Relaxed structures from a DFT study of Al(tBu)3 adsorbed on hydroxylated α-Al2O3(0001), with 15.3 bridging OH per nm²

They can include metastable forms and reference structures, such as a clean host or a free molecule. Learned potentials proposed many of the starting structures, and made any amorphous part.

The free adsorbate (AlC12H27), relaxed in r2SCAN+rVV10:
40
AlC12H27
Al -0.124 -0.194 0.004
C -1.069 0.403 2.784
C -1.31 0.746 1.312
C -0.985 2.239 1.112
C -2.799 0.529 1.017
H -0.034 0.565 3.092
H -1.699 1.039 3.423
H -1.326 -0.634 3.011
H -1.174 2.577 0.089
H -1.612 2.854 1.773
H 0.057 2.475 1.355
H -3.41 1.13 1.707
H -3.097 -0.515 1.156
H -3.075 0.823 0.004
C -0.217 -1.19 -2.772
C -0.39 0.098 -1.958
C 0.73 1.079 -2.352
C -1.729 0.725 -2.353
H -0.995 -1.925 -2.546
H -0.29 -0.967 -3.846
H 0.75 -1.666 -2.606
H 0.637 2.044 -1.842
H 1.729 0.685 -2.142
H 0.689 1.285 -3.432
H -1.739 0.932 -3.433
H -2.571 0.062 -2.145
H -1.918 1.673 -1.844
C 2.416 0.073 1.174
C 1.546 -1.086 0.651
C 2.348 -1.834 -0.416
C 1.283 -2.058 1.807
H 1.93 0.635 1.977
H 2.685 0.782 0.384
H 3.359 -0.318 1.583
H 1.809 -2.703 -0.802
H 3.29 -2.203 0.016
H 2.613 -1.202 -1.267
H 2.236 -2.459 2.184
H 0.679 -2.914 1.494
H 0.778 -1.583 2.649

A slab (Al50C12H48O84), relaxed in r2SCAN+rVV10 with the first 35 atoms held:
194
Lattice="12.5758 0 0 -6.2879 10.891 0 0 0 31" pbc="T T F"
Al 0.001 0 5
Al 8.085 1.556 5
Al 3.594 3.112 5
Al -0.897 4.668 5
Al 7.187 6.224 5
Al 2.696 7.78 5
Al -1.796 9.335 5
O 11.002 0.59 5.137
O 1.299 1.069 5.137
O 3.871 1.453 5.137
O 6.511 2.146 5.137
O 9.383 2.625 5.137
O -0.621 3.009 5.137
O 2.019 3.702 5.137
O 4.892 4.181 5.137
O 7.464 4.565 5.137
O -2.472 5.258 5.137
O 0.401 5.737 5.137
O 2.972 6.121 5.137
O 5.612 6.814 5.137
O -4.091 7.293 5.137
O -1.519 7.677 5.137
O 1.121 8.369 5.137
O 3.994 8.848 5.137
O 6.565 9.233 5.137
O -3.37 9.925 5.137
O -0.498 10.404 5.137
O 2.074 10.789 5.137
Al 5.391 1.038 6.002
Al 0.899 2.594 6.002
Al 8.984 4.149 6.002
Al 4.492 5.705 6.002
Al 0.001 7.261 6.002
Al -4.49 8.817 6.002
Al 3.594 10.373 6.002
Al 2.695 0.525 6.279
Al 10.779 2.076 6.28
Al 6.287 3.629 6.286
Al 1.8 5.189 6.286
Al -2.694 6.738 6.274
Al 5.386 8.297 6.278
Al 0.903 9.855 6.279
O 4.268 0.069 7.292
O 6.79 0.56 7.272
O 9.601 0.933 7.276
O -0.213 1.625 7.277
O 2.303 2.126 7.296
O 5.096 2.482 7.3
O 7.867 3.176 7.274
O 10.382 3.674 7.272
O 0.622 4.049 7.289
O 3.367 4.733 7.3
O 5.884 5.223 7.276
O 8.695 5.6 7.272
O -1.111 6.292 7.276
O 1.403 6.787 7.279
O 4.209 7.158 7.277
O 6.969 7.842 7.279
O -3.09 8.327 7.26
O -0.277 8.71 7.269
O 2.484 9.403 7.281
O 4.998 9.892 7.277
O -4.776 10.268 7.277
Al 12.571 0.002 8.143
Al 7.18 6.207 8.149
Al -1.784 9.314 8.124
Al 8.088 1.556 8.15
Al 3.595 3.13 8.213
Al -0.902 4.674 8.152
Al 2.704 7.782 8.158
Al 5.399 1.044 8.609
Al 0.892 2.619 8.611
Al 8.979 4.154 8.609
Al 4.487 5.707 8.627
Al 0.016 7.261 8.614
Al -4.513 8.779 8.58
Al 3.595 10.377 8.616
O 1.136 0.983 9.45
O -0.633 3.247 9.45
O 7.457 4.786 9.45
O -3.18 9.746 9.404
O -0.674 10.291 9.439
O 8.365 0.128 9.459
O 11.201 0.485 9.456
O 3.831 1.691 9.516
O 6.694 2.034 9.457
O 9.194 2.522 9.451
O 4.69 4.074 9.48
O -2.288 5.161 9.451
O 0.219 5.636 9.466
O 2.968 6.36 9.465
O 5.801 6.715 9.461
O 8.299 7.179 9.455
O -1.509 7.898 9.462
O 1.313 8.272 9.466
O 3.826 8.755 9.476
O 6.594 9.473 9.48
O 2.188 3.552 9.567
Al 2.732 0.41 10.165
Al 10.767 2.095 10.377
Al 6.276 3.629 10.389
Al 1.795 5.212 10.412
Al -2.696 6.747 10.381
Al 5.414 8.315 10.41
Al 0.915 9.864 10.396
Al -0.005 0.063 10.721
Al 8.066 1.585 10.725
Al -0.925 4.709 10.724
Al 7.163 6.228 10.714
Al 2.687 7.819 10.735
Al -1.776 9.35 10.694
Al 3.529 3.127 10.909
O 4.054 0.039 11.46
H 4.787 0.672 11.535
O 6.928 0.457 11.583
O 9.612 1.107 11.557
O -0.429 1.599 11.561
H 0.248 2.292 11.617
O 5.137 2.654 11.555
O 7.661 3.104 11.612
O 10.493 3.59 11.568
H 8.414 3.718 11.637
O 0.617 4.235 11.563
O 3.181 4.738 11.61
O 6.035 5.118 11.568
H 3.931 5.356 11.584
O 8.713 5.795 11.552
O -1.337 6.239 11.615
O 1.53 6.708 11.594
O 4.236 7.356 11.572
O 6.789 7.758 11.626
O -2.987 8.295 11.582
H 7.619 8.258 11.634
O -0.279 8.905 11.584
O 2.279 9.34 11.624
O 5.212 9.811 11.622
O -4.688 10.789 11.575
H -0.576 6.844 11.658
H 3.012 9.976 11.66
H -4.316 10.169 12.209
H 2.207 1.437 12.308
H 7.223 0.221 12.466
H 9.8 1.319 12.473
O 2.619 2.308 12.459
H 5.34 2.756 12.486
H -1.826 3.383 12.471
H 0.757 4.38 12.501
H 6.303 4.87 12.456
H 8.895 5.942 12.479
H 1.819 6.463 12.477
H 4.398 7.507 12.503
H -2.669 8.038 12.453
H -0.128 9.144 12.499
H 5.512 9.572 12.501
H -2.787 10.145 13.339
H -0.385 2.918 13.417
H 4.658 4.57 13.362
H 5.375 0.908 13.688
H 0.134 0.493 13.865
H 2.336 5.295 13.918
Al 2.661 2.28 14.442
H 5.629 3.541 14.448
C 4.876 4.338 14.399
C -3.037 10.147 14.397
C -0.258 3.179 14.465
H 0.06 4.224 14.539
H -4.102 9.932 14.522
C 5.176 0.742 14.751
H 5.341 5.235 14.846
C 0.115 0.797 14.917
H -1.25 3.119 14.945
H -2.49 9.309 14.866
C 3.677 0.582 15.04
C 2.647 5.187 14.963
H -0.561 10.723 15.049
C 0.713 2.196 15.123
C 3.583 3.981 15.13
H 11.636 0.78 15.242
H 5.618 1.569 15.312
H 3.158 6.121 15.254
H 0.636 0.04 15.505
H 1.751 5.109 15.58
C 3.522 0.381 16.555
C 0.665 2.491 16.63
C 3.937 3.881 16.621
H 2.505 0.086 16.822
H 4.733 3.154 16.799
H 0.919 3.529 16.853
H -2.103 10.46 16.893
H -0.356 2.326 17.009
H 4.31 4.853 16.98
H 3.774 1.266 17.141
H 1.331 1.856 17.215
H 3.09 3.607 17.251

A slab (Al50C12H48O84), relaxed in r2SCAN+rVV10 with the first 35 atoms held:
194
Lattice="12.5758 0 0 -6.2879 10.891 0 0 0 31" pbc="T T F"
Al 0.001 0 5
Al 8.085 1.556 5
Al 3.594 3.112 5
Al -0.897 4.668 5
Al 7.187 6.224 5
Al 2.696 7.78 5
Al -1.796 9.335 5
O 11.002 0.59 5.137
O 1.299 1.069 5.137
O 3.871 1.453 5.137
O 6.511 2.146 5.137
O 9.383 2.625 5.137
O -0.621 3.009 5.137
O 2.019 3.702 5.137
O 4.892 4.181 5.137
O 7.464 4.565 5.137
O -2.472 5.258 5.137
O 0.401 5.737 5.137
O 2.972 6.121 5.137
O 5.612 6.814 5.137
O -4.091 7.293 5.137
O -1.519 7.677 5.137
O 1.121 8.369 5.137
O 3.994 8.848 5.137
O 6.565 9.233 5.137
O -3.37 9.925 5.137
O -0.498 10.404 5.137
O 2.074 10.789 5.137
Al 5.391 1.038 6.002
Al 0.899 2.594 6.002
Al 8.984 4.149 6.002
Al 4.492 5.705 6.002
Al 0.001 7.261 6.002
Al -4.49 8.817 6.002
Al 3.594 10.373 6.002
Al 2.695 0.524 6.28
Al 10.779 2.076 6.28
Al 6.288 3.63 6.286
Al 1.799 5.189 6.285
Al -2.694 6.739 6.274
Al 5.387 8.297 6.278
Al 0.903 9.855 6.279
O 4.269 0.07 7.292
O 6.788 0.559 7.273
O 9.599 0.933 7.275
O -0.214 1.624 7.276
O 2.303 2.124 7.296
O 5.094 2.483 7.301
O 7.868 3.176 7.274
O 10.384 3.673 7.271
O 0.623 4.047 7.288
O 3.367 4.733 7.299
O 5.885 5.223 7.277
O 8.698 5.6 7.271
O -1.11 6.292 7.276
O 1.402 6.787 7.278
O 4.209 7.157 7.276
O 6.97 7.84 7.277
O -3.09 8.329 7.261
O -0.278 8.713 7.271
O 2.482 9.403 7.279
O 4.994 9.892 7.274
O -4.775 10.268 7.276
Al 8.087 1.557 8.15
Al -0.9 4.674 8.15
Al 7.184 6.209 8.149
Al -1.785 9.316 8.128
Al 6.281 10.889 8.142
Al 3.592 3.127 8.208
Al 2.702 7.783 8.155
Al 5.395 1.046 8.61
Al 0.894 2.613 8.612
Al 8.985 4.154 8.608
Al 4.488 5.708 8.624
Al 0.014 7.261 8.613
Al -4.512 8.783 8.584
Al 3.592 10.379 8.615
O 1.128 0.976 9.445
O 9.197 2.521 9.45
O 7.464 4.791 9.448
O -2.283 5.159 9.449
O -3.175 9.755 9.409
O 8.362 0.128 9.46
O 11.196 0.485 9.457
O 3.827 1.685 9.527
O 6.697 2.038 9.454
O -0.627 3.243 9.453
O 4.692 4.074 9.48
O 0.222 5.634 9.462
O 2.968 6.359 9.462
O 5.802 6.713 9.46
O 8.304 7.181 9.455
O -1.506 7.899 9.46
O 1.309 8.273 9.465
O 3.819 8.754 9.471
O 6.58 9.468 9.462
O -0.683 10.3 9.455
O 2.191 3.553 9.562
Al 2.706 0.41 10.191
Al 10.773 2.09 10.381
Al 6.293 3.64 10.383
Al 1.797 5.21 10.405
Al -2.687 6.742 10.385
Al 5.407 8.313 10.4
Al 0.911 9.865 10.396
Al -0.015 0.051 10.722
Al 8.069 1.588 10.722
Al -0.915 4.697 10.718
Al 7.173 6.247 10.717
Al 2.682 7.819 10.73
Al -1.792 9.345 10.702
Al 3.559 3.144 10.885
O 4.059 0.059 11.5
H 4.846 0.636 11.486
O 5.166 2.661 11.54
O -4.705 10.634 11.511
O 6.925 0.464 11.585
O 9.611 1.106 11.558
O -0.426 1.58 11.575
H 0.286 2.234 11.649
O 7.673 3.111 11.608
O 10.495 3.585 11.558
H 8.428 3.722 11.632
O 0.632 4.222 11.569
O 3.18 4.738 11.607
O 6.043 5.129 11.568
H 3.922 5.368 11.596
O 8.717 5.79 11.555
O -1.321 6.221 11.617
O 1.525 6.706 11.592
O 4.227 7.347 11.568
O 6.785 7.776 11.618
O -2.962 8.266 11.581
H 7.573 8.34 11.637
O -0.283 8.914 11.583
O 2.274 9.34 11.624
O 5.183 9.803 11.614
H -0.563 6.828 11.655
H 3.014 9.969 11.659
H 3.178 1.361 12.429
O 2.737 2.232 12.45
H -4.453 10.527 12.429
H 7.23 0.221 12.463
H 9.802 1.313 12.474
H 5.363 2.786 12.471
H -1.847 3.39 12.469
H 0.733 4.454 12.495
H 6.322 4.877 12.451
H 8.889 5.967 12.479
H 1.828 6.467 12.472
H 4.393 7.517 12.495
H -2.649 8.01 12.453
H -0.121 9.134 12.501
H 5.508 9.545 12.479
H -0.434 3.021 13.39
H 4.65 4.499 13.363
H -2.92 10.081 13.359
H 5.288 0.838 13.723
H -0.012 0.589 13.863
H 2.365 5.327 13.905
Al 2.579 2.306 14.436
C -0.317 3.281 14.438
C 4.855 4.274 14.405
C -3.208 10.143 14.407
H 5.576 3.451 14.469
H 0.021 4.32 14.513
H -4.285 9.972 14.502
C 5.052 0.68 14.78
H 5.351 5.16 14.841
C -0.008 0.896 14.914
H -1.315 3.242 14.91
H -2.718 9.293 14.915
C 3.541 0.573 15.037
C 2.659 5.215 14.955
C 0.628 2.281 15.104
C 3.547 3.976 15.139
H -0.727 10.641 15.092
H 11.517 0.91 15.249
H 3.2 6.131 15.246
H 5.507 1.492 15.352
H 0.497 0.129 15.503
H 1.753 5.173 15.562
C 3.354 0.393 16.552
C 0.59 2.594 16.608
C 3.895 3.878 16.63
H 2.325 0.13 16.805
H 4.661 3.123 16.819
H 0.877 3.627 16.818
H -2.3 10.457 16.908
H -0.436 2.466 16.986
H 4.305 4.838 16.981
H 3.622 1.276 17.133
H 1.234 1.946 17.202
H 3.037 3.645 17.262

A slab (Al50C12H48O84), relaxed in r2SCAN+rVV10 with the first 35 atoms held:
194
Lattice="12.5758 0 0 -6.2879 10.891 0 0 0 31" pbc="T T F"
Al 0.001 0 5
Al 8.085 1.556 5
Al 3.594 3.112 5
Al -0.897 4.668 5
Al 7.187 6.224 5
Al 2.696 7.78 5
Al -1.796 9.335 5
O 11.002 0.59 5.137
O 1.299 1.069 5.137
O 3.871 1.453 5.137
O 6.511 2.146 5.137
O 9.383 2.625 5.137
O -0.621 3.009 5.137
O 2.019 3.702 5.137
O 4.892 4.181 5.137
O 7.464 4.565 5.137
O -2.472 5.258 5.137
O 0.401 5.737 5.137
O 2.972 6.121 5.137
O 5.612 6.814 5.137
O -4.091 7.293 5.137
O -1.519 7.677 5.137
O 1.121 8.369 5.137
O 3.994 8.848 5.137
O 6.565 9.233 5.137
O -3.37 9.925 5.137
O -0.498 10.404 5.137
O 2.074 10.789 5.137
Al 5.391 1.038 6.002
Al 0.899 2.594 6.002
Al 8.984 4.149 6.002
Al 4.492 5.705 6.002
Al 0.001 7.261 6.002
Al -4.49 8.817 6.002
Al 3.594 10.373 6.002
Al 2.696 0.52 6.28
Al 10.779 2.075 6.281
Al 6.289 3.631 6.281
Al 1.797 5.187 6.281
Al -2.694 6.742 6.28
Al 5.39 8.298 6.281
Al 0.899 9.854 6.281
O 4.275 0.066 7.281
O 6.789 0.559 7.278
O 9.598 0.932 7.279
O -0.216 1.621 7.28
O 2.297 2.116 7.279
O 5.106 2.488 7.279
O 7.869 3.177 7.281
O 10.382 3.671 7.277
O 0.615 4.045 7.28
O 3.375 4.732 7.283
O 5.89 5.226 7.278
O 8.699 5.601 7.278
O -1.114 6.289 7.28
O 1.399 6.783 7.278
O 4.208 7.156 7.279
O 6.97 7.844 7.281
O -3.092 8.338 7.277
O -0.283 8.712 7.278
O 2.479 9.4 7.281
O 4.992 9.893 7.277
O -4.775 10.268 7.279
Al -1.795 9.333 8.148
Al 6.288 10.889 8.148
Al 8.086 1.554 8.152
Al 3.595 3.11 8.153
Al -0.899 4.667 8.151
Al 7.188 6.221 8.152
Al 2.696 7.777 8.152
Al 5.389 1.038 8.611
Al 0.894 2.596 8.61
Al 8.98 4.149 8.612
Al 4.489 5.705 8.613
Al -0.002 7.261 8.611
Al -4.495 8.815 8.61
Al 3.59 10.373 8.612
O 8.36 0.12 9.466
O 11.186 0.477 9.466
O 1.114 0.968 9.465
O 3.866 1.676 9.464
O 6.696 2.032 9.467
O 9.197 2.518 9.465
O -0.625 3.233 9.463
O 2.2 3.582 9.48
O 4.704 4.074 9.466
O 7.462 4.788 9.464
O -2.289 5.148 9.464
O 0.214 5.632 9.465
O 2.969 6.344 9.464
O 5.796 6.702 9.468
O 8.298 7.187 9.467
O -1.522 7.898 9.463
O 1.304 8.257 9.468
O 3.807 8.743 9.468
O 6.563 9.456 9.462
O -3.187 9.811 9.464
O -0.682 10.297 9.463
Al 2.694 0.516 10.371
Al 10.779 2.074 10.39
Al 6.291 3.629 10.389
Al 1.795 5.187 10.388
Al -2.695 6.739 10.39
Al 5.391 8.296 10.389
Al 0.901 9.852 10.389
Al 12.554 0.017 10.716
Al 8.065 1.577 10.725
Al 3.574 3.132 10.729
Al -0.921 4.687 10.72
Al 7.163 6.242 10.725
Al 2.672 7.8 10.724
Al -1.815 9.348 10.715
O 6.935 0.445 11.611
H 4.859 0.591 11.604
O 9.607 1.099 11.57
O -0.418 1.541 11.615
H 0.326 2.165 11.632
O 5.121 2.651 11.56
O 7.662 3.098 11.628
O 10.518 3.56 11.593
H 8.414 3.714 11.65
O 0.623 4.209 11.567
O 3.172 4.662 11.62
O 6.032 5.112 11.602
H 3.92 5.284 11.628
O 8.704 5.77 11.57
O -1.322 6.207 11.629
O 1.544 6.669 11.609
O 4.213 7.322 11.569
O 6.762 7.764 11.63
O -2.944 8.227 11.608
O -0.278 8.88 11.569
O 2.271 9.321 11.629
O 5.144 9.78 11.612
O -4.765 10.444 11.559
O -2.199 10.886 11.605
O 2.488 1.99 11.673
H -0.57 6.822 11.654
H 7.518 8.376 11.656
H 3.024 9.935 11.654
H 7.32 0.162 12.444
H 3.029 1.591 12.365
H 1.929 6.398 12.446
H -2.567 7.949 12.447
H 5.532 9.492 12.441
H 9.784 1.339 12.48
H 5.308 2.875 12.472
H -1.736 3.323 12.466
H 0.76 4.486 12.473
H 6.383 4.841 12.454
H 8.869 6.021 12.478
H 4.384 7.56 12.48
H -0.115 9.129 12.479
H -4.632 10.7 12.472
H -0.214 2.88 13.63
H 4.281 4.149 13.638
H -3.106 10.135 13.587
H -0.183 0.45 14.194
H 5.125 0.69 14.181
H 2.144 5.145 14.376
C -3.404 10.047 14.634
C -0.339 3.114 14.688
H 5.28 3.126 14.706
C 4.595 3.978 14.669
H -4.486 9.9 14.688
H -1.42 3.103 14.908
H 0.01 4.133 14.865
H 5.167 4.864 14.985
H -2.941 9.123 15.017
C 4.887 0.469 15.227
C -0.276 0.716 15.251
Al 2.369 2.082 15.299
C 2.503 5.049 15.406
C 3.377 0.352 15.452
H 11.223 0.765 15.476
C 0.377 2.07 15.55
H -0.913 10.405 15.478
C 3.373 3.8 15.577
H 3.093 5.951 15.63
H 5.351 1.237 15.851
H -6.15 10.794 15.853
H 1.636 5.058 16.07
C 3.132 0.041 16.945
C 0.137 2.413 17.031
C 3.853 3.75 17.039
H -0.943 2.426 17.241
H 4.562 2.937 17.216
H -2.59 10.033 17.231
H -4.209 10.723 17.157
H 0.526 3.399 17.298
H 4.372 4.687 17.292
H 3.457 0.844 17.616
H 0.584 1.681 17.711
H 3.03 3.64 17.754

A slab (Al50C12H48O84), relaxed in r2SCAN+rVV10 with the first 35 atoms held:
194
Lattice="12.5758 0 0 -6.2879 10.891 0 0 0 31" pbc="T T F"
Al 0.001 0 5
Al 8.085 1.556 5
Al 3.594 3.112 5
Al -0.897 4.668 5
Al 7.187 6.224 5
Al 2.696 7.78 5
Al -1.796 9.335 5
O 11.002 0.59 5.137
O 1.299 1.069 5.137
O 3.871 1.453 5.137
O 6.511 2.146 5.137
O 9.383 2.625 5.137
O -0.621 3.009 5.137
O 2.019 3.702 5.137
O 4.892 4.181 5.137
O 7.464 4.565 5.137
O -2.472 5.258 5.137
O 0.401 5.737 5.137
O 2.972 6.121 5.137
O 5.612 6.814 5.137
O -4.091 7.293 5.137
O -1.519 7.677 5.137
O 1.121 8.369 5.137
O 3.994 8.848 5.137
O 6.565 9.233 5.137
O -3.37 9.925 5.137
O -0.498 10.404 5.137
O 2.074 10.789 5.137
Al 5.391 1.038 6.002
Al 0.899 2.594 6.002
Al 8.984 4.149 6.002
Al 4.492 5.705 6.002
Al 0.001 7.261 6.002
Al -4.49 8.817 6.002
Al 3.594 10.373 6.002
Al 2.692 0.519 6.279
Al 10.781 2.075 6.286
Al 6.291 3.632 6.276
Al 1.795 5.189 6.281
Al -2.695 6.74 6.281
Al 5.388 8.298 6.284
Al 0.903 9.852 6.278
O 4.275 0.064 7.276
O 6.795 0.561 7.275
O 9.607 0.929 7.279
O -0.207 1.617 7.3
O 2.296 2.109 7.286
O 5.115 2.494 7.261
O 7.872 3.176 7.277
O 10.383 3.671 7.275
O 0.612 4.044 7.277
O 3.375 4.737 7.273
O 5.888 5.226 7.273
O 8.695 5.601 7.276
O -1.119 6.292 7.281
O 1.394 6.783 7.277
O 4.202 7.155 7.277
O 6.965 7.849 7.289
O -3.096 8.341 7.278
O -0.285 8.713 7.273
O 2.479 9.401 7.277
O 5 9.886 7.295
O -4.784 10.266 7.292
Al 3.605 3.126 8.135
Al -1.79 9.332 8.133
Al 8.103 1.557 8.153
Al -0.901 4.666 8.156
Al 7.18 6.216 8.15
Al 2.689 7.78 8.153
Al 6.28 10.884 8.193
Al 5.428 1.042 8.584
Al 0.888 2.598 8.617
Al 8.976 4.147 8.614
Al 4.478 5.712 8.614
Al -0.009 7.261 8.614
Al -4.505 8.806 8.61
Al 3.596 10.369 8.625
O 3.915 1.714 9.397
O 8.357 0.118 9.459
O 11.203 0.461 9.482
O 1.125 0.92 9.511
O 6.702 2.035 9.458
O 9.201 2.517 9.457
O -0.625 3.23 9.464
O 2.202 3.593 9.453
O 4.7 4.084 9.463
O 7.451 4.78 9.46
O -2.297 5.146 9.464
O 0.199 5.633 9.464
O 2.953 6.342 9.461
O 5.785 6.697 9.459
O 8.286 7.18 9.461
O -1.542 7.912 9.456
O 1.29 8.262 9.466
O 3.8 8.731 9.461
O -3.219 9.83 9.467
O -0.694 10.302 9.453
O 6.608 9.452 9.556
Al 2.787 0.606 10.21
Al 10.784 2.064 10.394
Al 6.279 3.614 10.396
Al 1.778 5.19 10.394
Al -2.716 6.741 10.384
Al 5.368 8.276 10.402
Al 0.895 9.857 10.4
Al 8.061 1.574 10.723
Al 3.56 3.157 10.721
Al -0.938 4.697 10.735
Al 7.143 6.207 10.717
Al 2.655 7.795 10.728
Al -1.815 9.358 10.695
Al 6.29 10.88 10.838
O 2.399 1.953 11.464
O 5.084 2.629 11.55
O -2.314 10.878 11.541
O 6.922 0.448 11.598
O 9.598 1.112 11.554
O -0.422 1.549 11.619
H 0.333 2.162 11.633
O 7.649 3.091 11.62
O 10.52 3.558 11.606
O 0.607 4.221 11.562
O 3.142 4.652 11.629
O 6.012 5.086 11.599
O 8.693 5.783 11.564
O -1.354 6.236 11.612
O 1.514 6.674 11.596
O 4.186 7.303 11.573
O 6.714 7.711 11.623
O -3.013 8.287 11.572
O -0.306 8.897 11.57
O 2.254 9.317 11.622
O 5.093 9.748 11.584
H 4.677 0.643 11.695
H 8.4 3.705 11.659
H 3.888 5.276 11.677
H -0.598 6.846 11.655
H 7.498 8.271 11.657
H 3.009 9.929 11.66
H -4.254 9.9 12.21
H 2.577 1.634 12.352
H -2.703 8.022 12.444
O -5.026 10.47 12.36
H 7.274 0.186 12.452
H 9.75 1.338 12.473
H 5.23 2.824 12.476
H -1.709 3.292 12.462
H 0.787 4.41 12.485
H 6.354 4.835 12.46
H 8.864 5.983 12.486
H 1.845 6.418 12.46
H 4.343 7.542 12.489
H -0.153 9.099 12.493
H 5.383 9.491 12.463
H 10.644 0.002 13.352
H -4.41 7.757 13.428
H 3.052 2.887 13.543
H -2.208 9.775 13.605
H 0.497 2.787 13.785
H 5.576 8.407 13.907
H 3.993 1.499 14.144
C 10.778 0.255 14.399
C 3.237 2.247 14.407
Al -5.044 10.676 14.362
H 10.96 1.332 14.465
C -4.11 7.768 14.472
H -3.241 7.097 14.6
C -2.339 9.529 14.662
C 0.837 2.702 14.822
H 9.824 0.048 14.913
H -1.655 8.7 14.914
C 5.278 8.837 14.873
C 1.937 1.639 14.978
H 7.64 7.307 15.018
H 4.199 8.663 15.009
C -3.788 9.167 15.031
C 5.618 10.332 15.044
H 1.2 3.69 15.15
H 3.693 2.912 15.156
H -1.996 10.402 15.225
H -0.039 2.471 15.431
H 5.794 8.231 15.621
C 2.21 1.496 16.489
C -3.807 8.978 16.558
C 5.512 10.616 16.552
H 3.14 0.956 16.674
H 11.854 0.794 16.77
H -3.081 8.2 16.842
H 2.332 2.496 16.934
H -4.783 8.64 16.915
H 4.537 10.267 16.927
H 1.417 0.992 17.04
H -3.543 9.877 17.112
H 6.281 10.116 17.143

A slab (Al49H21O84), relaxed in r2SCAN+rVV10 with the first 35 atoms held:
154
Lattice="12.5758 0 0 -6.2879 10.891 0 0 0 24" pbc="T T F"
Al 0.001 0 5
Al 8.085 1.556 5
Al 3.594 3.112 5
Al -0.897 4.668 5
Al 7.187 6.224 5
Al 2.696 7.78 5
Al -1.796 9.335 5
O 11.002 0.59 5.137
O 1.299 1.069 5.137
O 3.871 1.453 5.137
O 6.511 2.146 5.137
O 9.383 2.625 5.137
O -0.621 3.009 5.137
O 2.019 3.702 5.137
O 4.892 4.181 5.137
O 7.464 4.565 5.137
O -2.472 5.258 5.137
O 0.401 5.737 5.137
O 2.972 6.121 5.137
O 5.612 6.814 5.137
O -4.091 7.293 5.137
O -1.519 7.677 5.137
O 1.121 8.369 5.137
O 3.994 8.848 5.137
O 6.565 9.233 5.137
O -3.37 9.925 5.137
O -0.498 10.404 5.137
O 2.074 10.789 5.137
Al 5.391 1.038 6.002
Al 0.899 2.594 6.002
Al 8.984 4.149 6.002
Al 4.492 5.705 6.002
Al 0.001 7.261 6.002
Al -4.49 8.817 6.002
Al 3.594 10.373 6.002
Al 2.694 0.52 6.281
Al 10.781 2.075 6.281
Al 6.289 3.63 6.28
Al 1.796 5.188 6.282
Al -2.693 6.742 6.28
Al 5.39 8.298 6.281
Al 0.9 9.854 6.281
O 4.272 0.069 7.282
O 6.789 0.559 7.276
O 9.601 0.931 7.278
O -0.216 1.622 7.279
O 2.296 2.116 7.279
O 5.106 2.488 7.279
O 7.871 3.174 7.281
O 10.384 3.67 7.279
O 0.614 4.046 7.28
O 3.377 4.734 7.28
O 5.892 5.225 7.275
O 8.701 5.599 7.279
O -1.117 6.293 7.282
O 1.398 6.785 7.278
O 4.21 7.156 7.278
O 6.972 7.842 7.28
O -3.093 8.339 7.28
O -0.286 8.714 7.279
O 2.481 9.399 7.28
O 4.995 9.892 7.278
O -4.776 10.267 7.281
Al 7.189 6.217 8.145
Al -1.796 9.338 8.148
Al -0.001 0.002 8.153
Al 8.09 1.55 8.15
Al 3.592 3.114 8.151
Al -0.896 4.67 8.16
Al 2.696 7.777 8.155
Al 5.386 1.044 8.61
Al 0.896 2.601 8.612
Al 8.99 4.141 8.612
Al 4.486 5.705 8.609
Al -0.004 7.267 8.615
Al -4.492 8.814 8.608
Al 3.595 10.367 8.613
O 8.364 0.118 9.461
O 11.193 0.461 9.468
O 1.104 0.966 9.466
O 3.863 1.69 9.465
O 6.699 2.028 9.466
O 9.207 2.513 9.469
O -0.617 3.225 9.47
O 2.2 3.603 9.472
O 4.714 4.074 9.459
O 7.465 4.776 9.46
O -2.284 5.138 9.468
O 0.206 5.638 9.464
O 2.971 6.353 9.457
O 5.8 6.687 9.465
O 8.299 7.183 9.47
O -1.529 7.913 9.47
O 1.305 8.266 9.465
O 3.813 8.74 9.47
O 6.568 9.433 9.47
O -3.195 9.822 9.472
O -0.683 10.305 9.46
Al 2.685 0.551 10.38
Al 10.801 2.061 10.391
Al 6.294 3.61 10.386
Al 1.795 5.22 10.399
Al -2.689 6.736 10.371
Al 5.394 8.271 10.391
Al 0.902 9.854 10.388
Al 8.078 1.569 10.721
Al 3.584 3.162 10.719
Al -0.898 4.683 10.743
Al 7.161 6.199 10.712
Al 2.68 7.808 10.733
Al -1.814 9.386 10.712
Al 6.278 10.854 10.727
O 4.065 0.028 11.6
O 6.943 0.447 11.604
H 4.815 0.645 11.635
O 9.618 1.088 11.567
O -0.43 1.482 11.635
O 2.381 2.085 11.6
O 5.106 2.643 11.565
O 7.672 3.086 11.627
O -2.015 3.54 11.622
H 8.426 3.699 11.643
O 0.64 4.352 11.637
O 3.187 4.681 11.607
O 6.042 5.08 11.606
H 3.926 5.31 11.641
O 8.718 5.77 11.554
O -1.339 6.233 11.608
O 1.526 6.707 11.577
H -0.57 6.828 11.647
O 4.22 7.306 11.564
O 6.759 7.703 11.646
O -2.996 8.287 11.623
O -0.294 8.896 11.572
O 2.275 9.33 11.629
O 5.161 9.734 11.616
O -4.745 10.569 11.626
H 0.419 1.937 11.685
H 7.592 8.189 11.657
H 3.018 9.956 11.651
H 1.051 3.518 11.88
H -4.307 9.76 11.905
H 7.324 0.164 12.439
H 2.659 1.698 12.435
H 6.424 4.805 12.442
H 1.747 6.346 12.438
H -2.604 7.987 12.449
H 9.787 1.344 12.473
H 5.263 2.897 12.474
H -1.615 3.28 12.456
H 8.916 5.941 12.473
H 4.38 7.546 12.476
H -0.12 9.148 12.479
H 5.544 9.488 12.461
